Relaxed crystal structures

Li4GeO4 (P-421c), relaxed in r2SCAN:
{"group": "P-42_1c", "cell": {"a": 5.776, "c": 4.968}, "sites": [["Li", "8e", 0.3011, 0.085, 0.4552], ["Ge", "2a", 0, 0, 0], ["O", "8e", 0.0803, 0.2376, 0.2022]]}

Li2GeO3 (P21/c), relaxed in PBEsol:
{"group": "P2_1/n", "cell": {"a": 5.545, "b": 5.049, "c": 9.484, "beta": 90.02}, "sites": [["Li", "4e", 0.1671, 0.8208, -0.008], ["Li", "4e", 0.2093, 0.8155, 0.6648], ["Ge", "4e", 0.1629, 0.8173, 0.3386], ["O", "4e", 0.2119, 0.1749, 0.3207], ["O", "4e", 0.1829, 0.2032, 0.0163], ["O", "4e", 0.1485, 0.1992, 0.6642]]}

Li2GeO3 (C2), relaxed in r2SCAN:
{"group": "C2", "cell": {"a": 8.866, "b": 4.784, "c": 5.913, "beta": 86.02}, "sites": [["Li", "2a", 0, 0.43, 0], ["Li", "2b", 0, 0.4141, 0.5], ["Li", "4c", 0.3314, 0.349, 0.8577], ["Ge", "4c", 0.3001, 0.3302, 0.3302], ["O", "4c", 0.1795, 0.2584, 0.1208], ["O", "4c", 0.0229, 0.702, 0.7388], ["O", "4c", 0.2954, 0.6964, 0.4076]]}

Li2GeO3 (P-1), relaxed in r2SCAN:
{"group": "P-1", "cell": {"a": 6.177, "b": 6.244, "c": 7.989, "alpha": 111.65, "beta": 112.21, "gamma": 74.27}, "sites": [["Ge", "2i", -0.0147, 0.8376, 0.6635], ["Ge", "2i", 0.2366, 0.7342, 0.0598], ["Li", "2i", 0.3338, 0.1782, 0.006], ["Li", "2i", 0.6376, 0.5138, 0.3389], ["Li", "2i", 0.5648, 0.0526, 0.3824], ["Li", "2i", 0.8829, 0.3989, 0.7065], ["O", "2i", 0.0854, 0.6401, 0.8094], ["O", "2i", 0.4228, 0.9257, 0.1156], ["O", "2i", 0.7953, 0.2474, 0.4423], ["O", "2i", 0.002, 0.1226, 0.8335], ["O", "2i", 0.3405, 0.4993, 0.1477], ["O", "2i", 0.7027, 0.8072, 0.5154]]}
